Relaxed structures: P-62m Yb3Si5(10-11) on Fm-3m Cu(100)

1 cell of Yb3Si5(10-11) on 8 of Cu(100), with [1-210] along [010]; the film is strained by +4.2% and −1.8% in the plane and −0.6% along its normal. The learned potential PET-MAD placed the film on the substrate, for up to three pairs of terminations. DFT then relaxed up to 6 Å on each side of the interface, with the rest of the substrate held and the rest of the film rigid, and the same atoms of each slab alone.

The interface (56 Cu, 20 Si and 12 Yb atoms), relaxed in r2SCAN+rVV10:
88
Lattice="-5.0479 5.0479 0 -2.5239 -7.5718 0 0 0 38.4" pbc="T T F"
Cu -2.524 -5.049 6.665
Cu -5.048 -2.525 6.665
Cu -2.524 -2.525 6.665
Cu -5.048 -0.001 6.665
Cu -2.524 -0.001 6.665
Cu 0 -0.001 6.665
Cu -5.048 2.523 6.665
Cu -2.524 2.523 6.665
Cu -3.787 -3.787 8.383
Cu -1.263 -3.787 8.383
Cu -6.31 -1.263 8.383
Cu -3.787 -1.263 8.383
Cu -1.263 -1.263 8.383
Cu -3.787 1.261 8.383
Cu -1.263 1.261 8.383
Cu -3.787 3.784 8.383
Cu -2.523 -7.571 10.161
Cu -5.047 -5.047 10.161
Cu -2.523 -5.047 10.161
Cu -5.047 -2.523 10.161
Cu -2.523 -2.523 10.161
Cu -5.047 0.001 10.161
Cu -2.523 0.001 10.161
Cu -5.047 2.525 10.161
Cu -3.786 -3.786 11.915
Cu -1.262 -3.786 11.915
Cu -6.31 -1.262 11.915
Cu -3.786 -1.262 11.915
Cu -1.262 -1.262 11.915
Cu -3.786 1.262 11.915
Cu -1.262 1.262 11.915
Cu -3.786 3.786 11.915
Cu -2.532 -5.051 13.705
Cu -7.568 -2.524 13.673
Cu -5.048 -2.532 13.705
Cu -2.52 -2.522 13.731
Cu -5.058 -0.006 13.671
Cu -2.517 0 13.694
Cu -5.049 2.528 13.696
Cu -2.536 2.511 13.7
Cu -3.803 -3.807 15.441
Cu -6.311 -1.267 15.471
Cu -3.813 -1.201 15.482
Cu -1.232 -1.235 15.481
Cu -6.261 1.226 15.489
Cu -3.82 1.226 15.457
Cu -1.247 1.212 15.5
Cu -3.83 3.796 15.491
Cu -2.521 -2.499 17.034
Cu -2.572 2.479 17.057
Cu -2.532 -5.119 17.278
Cu -7.545 -2.521 17.328
Cu -5.108 -2.534 17.262
Cu -5.054 -0.025 17.429
Cu -5.021 2.541 17.396
Cu -2.463 0.05 17.451
Si -1.68 -3.593 18.835
Si -3.622 -1.622 18.844
Yb -4.431 -4.369 19.487
Si -4.627 1.963 19.741
Si -2.84 0.355 19.881
Yb -5.923 -0.853 20.406
Si -4.495 4.011 20.93
Yb -2.16 -2.21 21.471
Si -3.322 -5.047 22.068
Si -4.985 -3.3 22.124
Yb -3.561 1.518 22.558
Si -4.525 -1.249 23.197
Si -6.317 0.337 23.167
Yb -7.427 -2.417 23.7
Si -0.982 -2.636 24.198
Yb -3.761 -3.726 24.766
Si -2.39 0.943 25.281
Si -4.017 2.681 25.34
Yb -5.127 -0.138 25.896
Si -2.916 -6.32 26.46
Si -6.235 -2.89 26.518
Yb -1.551 -1.517 27.05
Si -2.593 -4.31 27.577
Yb -2.866 2.183 28.218
Si -5.634 1.074 28.725
Si -4.066 -0.716 28.887
Yb -6.845 -1.755 29.308
Si -2.024 -0.261 29.976
Si -5.455 3.077 30.008
Yb -3.145 -3.245 30.305
Si -4.017 -5.932 31.144
Yb -4.28 0.926 31.483

The strained slab of P-62m Yb3Si5(10-11) alone (20 Si and 12 Yb atoms), relaxed in r2SCAN+rVV10:
32
Lattice="-5.0479 5.0479 0 -2.5239 -7.5718 0 0 0 26.88" pbc="T T F"
Si -1.936 -3.493 7.289
Si -3.572 -1.838 7.324
Yb -4.573 -4.532 7.765
Si -4.864 1.852 8.213
Si -3.099 0.257 8.271
Yb -5.964 -0.899 8.8
Si -4.531 3.912 9.302
Yb -2.238 -2.211 10.002
Si -3.411 -5.152 10.451
Si -5.04 -3.415 10.506
Yb -3.657 1.43 10.993
Si -4.651 -1.359 11.622
Si -6.424 0.233 11.577
Yb -7.491 -2.533 12.119
Si -1.075 -2.757 12.63
Yb -3.854 -3.848 13.199
Si -2.483 0.822 13.714
Si -4.11 2.56 13.772
Yb -5.22 -0.259 14.328
Si -3.009 -6.442 14.893
Si -6.328 -3.012 14.95
Yb -1.643 -1.638 15.482
Si -2.686 -4.431 16.009
Yb -2.958 2.061 16.65
Si -5.727 0.953 17.158
Si -4.158 -0.837 17.319
Yb -6.938 -1.877 17.74
Si -2.117 -0.382 18.408
Si -5.547 2.956 18.44
Yb -3.238 -3.366 18.737
Si -1.586 1.518 19.577
Yb -4.373 0.805 19.915

The interface (56 Cu, 20 Si and 12 Yb atoms), relaxed in r2SCAN+rVV10:
88
Lattice="-5.0479 5.0479 0 -2.5239 -7.5718 0 0 0 38.4" pbc="T T F"
Cu -2.524 -5.049 6.782
Cu -5.048 -2.525 6.782
Cu -2.524 -2.525 6.782
Cu -5.048 -0.001 6.782
Cu -2.524 -0.001 6.782
Cu 0 -0.001 6.782
Cu -5.048 2.523 6.782
Cu -2.524 2.523 6.782
Cu -3.787 -3.787 8.499
Cu -1.263 -3.787 8.499
Cu -6.31 -1.263 8.499
Cu -3.787 -1.263 8.499
Cu -1.263 -1.263 8.499
Cu -3.787 1.261 8.499
Cu -1.263 1.261 8.499
Cu -3.787 3.784 8.499
Cu -2.523 -7.571 10.277
Cu -5.047 -5.047 10.277
Cu -2.523 -5.047 10.277
Cu -5.047 -2.523 10.277
Cu -2.523 -2.523 10.277
Cu -5.047 0.001 10.277
Cu -2.523 0.001 10.277
Cu -5.047 2.525 10.277
Cu -3.786 -3.786 12.031
Cu -1.262 -3.786 12.031
Cu -6.31 -1.262 12.031
Cu -3.786 -1.262 12.031
Cu -1.262 -1.262 12.031
Cu -3.786 1.262 12.031
Cu -1.262 1.262 12.031
Cu -3.786 3.786 12.031
Cu -2.531 -5.04 13.823
Cu -5.038 -2.529 13.822
Cu -2.534 -2.531 13.829
Cu -5.038 0.003 13.805
Cu -2.539 -0.014 13.816
Cu -0.006 -0.013 13.824
Cu -5.054 2.51 13.814
Cu -2.534 2.506 13.793
Cu -6.272 -1.23 15.533
Cu -3.798 -3.776 15.592
Cu -1.3 -1.312 15.582
Cu -3.83 1.216 15.642
Cu -6.277 1.259 15.642
Cu -1.333 1.263 15.563
Cu -3.765 3.702 15.568
Cu -3.781 -1.237 15.676
Cu -5.025 5.024 17.057
Cu -2.592 -5.096 17.319
Cu -2.565 2.488 17.347
Cu -2.507 -2.567 17.392
Cu -5.128 -2.544 17.386
Cu -5.113 -0.039 17.551
Cu -2.416 0.034 17.561
Cu -5.022 2.601 17.601
Si -3.685 -1.391 18.971
Si -1.446 -3.832 19.062
Yb -2.552 -6.856 19.557
Yb -4.284 -4.057 19.775
Si -4.464 2.23 19.96
Si -2.771 0.555 20.058
Yb -5.277 -0.561 21.078
Si -4.118 4.036 21.491
Yb -1.853 -2.092 21.737
Si -2.957 -4.971 22.345
Si -4.555 -3.171 22.538
Yb -3.216 1.65 22.962
Si -6.006 0.451 23.624
Si -4.127 -1.121 23.694
Yb -7.121 -2.285 24.046
Si -5.709 2.53 24.621
Yb -3.44 -3.609 25.19
Si -2.069 1.061 25.705
Si -3.696 2.799 25.763
Yb -4.808 -0.022 26.366
Si -2.585 -6.183 26.865
Si -5.93 -2.769 26.921
Yb -1.242 -1.407 27.485
Si -2.267 -4.219 28.075
Yb -2.592 2.315 28.645
Si -3.745 -0.581 29.273
Si -5.329 1.175 29.267
Yb -6.457 -1.709 29.735
Si -1.732 -0.138 30.413
Si -5.078 3.202 30.458
Yb -2.786 -3.068 30.83
Si -3.716 -5.742 31.311

The strained slab of P-62m Yb3Si5(10-11) alone (20 Si and 12 Yb atoms), relaxed in r2SCAN+rVV10:
32
Lattice="-5.0479 5.0479 0 -2.5239 -7.5718 0 0 0 25.92" pbc="T T F"
Yb -0.499 -0.675 6.825
Si -1.628 -3.476 7.177
Si -3.294 -1.815 7.233
Yb -4.286 -4.475 7.858
Si -4.56 1.918 8.139
Si -2.789 0.306 8.187
Yb -5.59 -0.828 8.857
Si -4.268 3.974 9.339
Yb -1.969 -2.26 9.969
Si -3.124 -5.098 10.457
Si -4.757 -3.323 10.536
Yb -3.399 1.509 11.005
Si -6.133 0.299 11.59
Si -4.338 -1.278 11.653
Yb -7.263 -2.452 12.078
Si -5.851 2.362 12.654
Yb -3.583 -3.776 13.222
Si -2.212 0.893 13.737
Si -3.839 2.631 13.796
Yb -4.951 -0.189 14.399
Si -2.728 -6.35 14.897
Si -6.073 -2.936 14.954
Yb -1.384 -1.574 15.518
Si -2.41 -4.387 16.108
Yb -2.734 2.147 16.677
Si -3.887 -0.748 17.306
Si -5.471 1.008 17.3
Yb -6.599 -1.877 17.767
Si -1.874 -0.305 18.445
Si -5.22 3.034 18.49
Yb -2.928 -3.236 18.863
Si -3.858 -5.909 19.344

The interface (56 Cu, 20 Si and 12 Yb atoms), relaxed in r2SCAN+rVV10:
88
Lattice="-5.0479 5.0479 0 -2.5239 -7.5718 0 0 0 38.4" pbc="T T F"
Cu -2.524 -5.049 6.702
Cu -5.048 -2.525 6.702
Cu -2.524 -2.525 6.702
Cu -5.048 -0.001 6.702
Cu -2.524 -0.001 6.702
Cu 0 -0.001 6.702
Cu -5.048 2.523 6.702
Cu -2.524 2.523 6.702
Cu -3.787 -3.787 8.42
Cu -1.263 -3.787 8.42
Cu -6.31 -1.263 8.42
Cu -3.787 -1.263 8.42
Cu -1.263 -1.263 8.42
Cu -3.787 1.261 8.42
Cu -1.263 1.261 8.42
Cu -3.787 3.784 8.42
Cu -2.523 -7.571 10.198
Cu -5.047 -5.047 10.198
Cu -2.523 -5.047 10.198
Cu -5.047 -2.523 10.198
Cu -2.523 -2.523 10.198
Cu -5.047 0.001 10.198
Cu -2.523 0.001 10.198
Cu -5.047 2.525 10.198
Cu -3.786 -3.786 11.952
Cu -1.262 -3.786 11.952
Cu -6.31 -1.262 11.952
Cu -3.786 -1.262 11.952
Cu -1.262 -1.262 11.952
Cu -3.786 1.262 11.952
Cu -1.262 1.262 11.952
Cu -3.786 3.786 11.952
Cu -2.532 -5.036 13.727
Cu -5.033 -2.528 13.741
Cu -2.541 -2.52 13.743
Cu -5.03 0.004 13.706
Cu -2.529 -0.02 13.733
Cu -5.079 2.513 13.74
Cu -2.538 2.524 13.71
Cu -0.01 -0.005 13.769
Cu -6.221 -1.189 15.441
Cu -1.294 -3.805 15.524
Cu -3.812 1.173 15.514
Cu -1.335 1.324 15.468
Cu -3.781 3.714 15.461
Cu -3.768 -3.749 15.554
Cu -3.786 -1.264 15.639
Cu -1.35 -1.3 15.56
Cu -7.538 -2.424 16.878
Cu -5.035 2.367 17.229
Cu -2.564 2.532 17.2
Cu -2.552 -5.085 17.371
Cu -5.133 -2.603 17.36
Cu -2.605 -2.474 17.48
Cu -5.094 -0.135 17.483
Cu -2.54 0.092 17.523
Si -1.348 -3.734 18.999
Yb -0.301 -0.851 19.136
Yb -4.192 -4.653 19.785
Si -2.864 0.043 20.036
Si -4.486 1.752 20.381
Yb -5.696 -0.952 20.781
Si -0.908 0.386 21.521
Si -3.974 3.794 21.565
Yb -1.903 -2.405 21.928
Si -3.165 -5.073 22.513
Yb -3.354 1.217 23.076
Si -4.495 -1.605 23.513
Si -6.128 0.173 23.618
Yb -7.201 -2.596 24.121
Si -2.467 -1.205 24.675
Si -5.777 2.231 24.728
Yb -3.627 -4.021 25.253
Si -2.215 0.794 25.828
Yb -4.994 -0.297 26.397
Si -6.165 -3.158 26.949
Si -2.736 -6.491 26.991
Yb -1.344 -1.741 27.57
Si -4.148 -2.841 28.093
Si -2.463 -4.489 28.154
Yb -2.856 1.909 28.62
Si -3.848 -0.871 29.317
Yb -6.64 -1.88 29.958
Si -5.312 2.753 30.435
Si -1.853 -0.558 30.489
Yb -3.052 -3.372 30.971
Si -1.647 1.536 31.478
Si -3.281 3.153 31.457

The strained slab of P-62m Yb3Si5(10-11) alone (20 Si and 12 Yb atoms), relaxed in r2SCAN+rVV10:
32
Lattice="-5.0479 5.0479 0 -2.5239 -7.5718 0 0 0 26.88" pbc="T T F"
Yb -0.926 -1.159 7.25
Si -1.713 -3.872 7.623
Yb -4.36 -4.873 8.349
Si -3.092 -0.012 8.633
Si -4.789 1.63 8.743
Yb -5.881 -1.052 9.335
Si -4.26 3.731 9.716
Si -1.073 0.208 9.91
Yb -2.123 -2.54 10.408
Si -3.313 -5.293 10.995
Yb -3.524 1.109 11.487
Si -4.655 -1.727 11.99
Si -6.279 0.052 12.059
Yb -7.352 -2.726 12.556
Si -2.619 -1.335 13.109
Si -5.929 2.102 13.162
Yb -3.779 -4.151 13.687
Si -2.367 0.664 14.263
Yb -5.146 -0.427 14.831
Si -2.888 -6.62 15.425
Si -6.317 -3.288 15.383
Yb -1.496 -1.87 16.005
Si -4.299 -2.97 16.527
Si -2.615 -4.619 16.589
Yb -3.008 1.779 17.055
Si -4 -1.001 17.751
Yb -6.792 -2.009 18.392
Si -2.005 -0.688 18.923
Si -5.464 2.624 18.869
Yb -3.204 -3.502 19.406
Si -1.798 1.406 19.912
Si -3.432 3.023 19.891
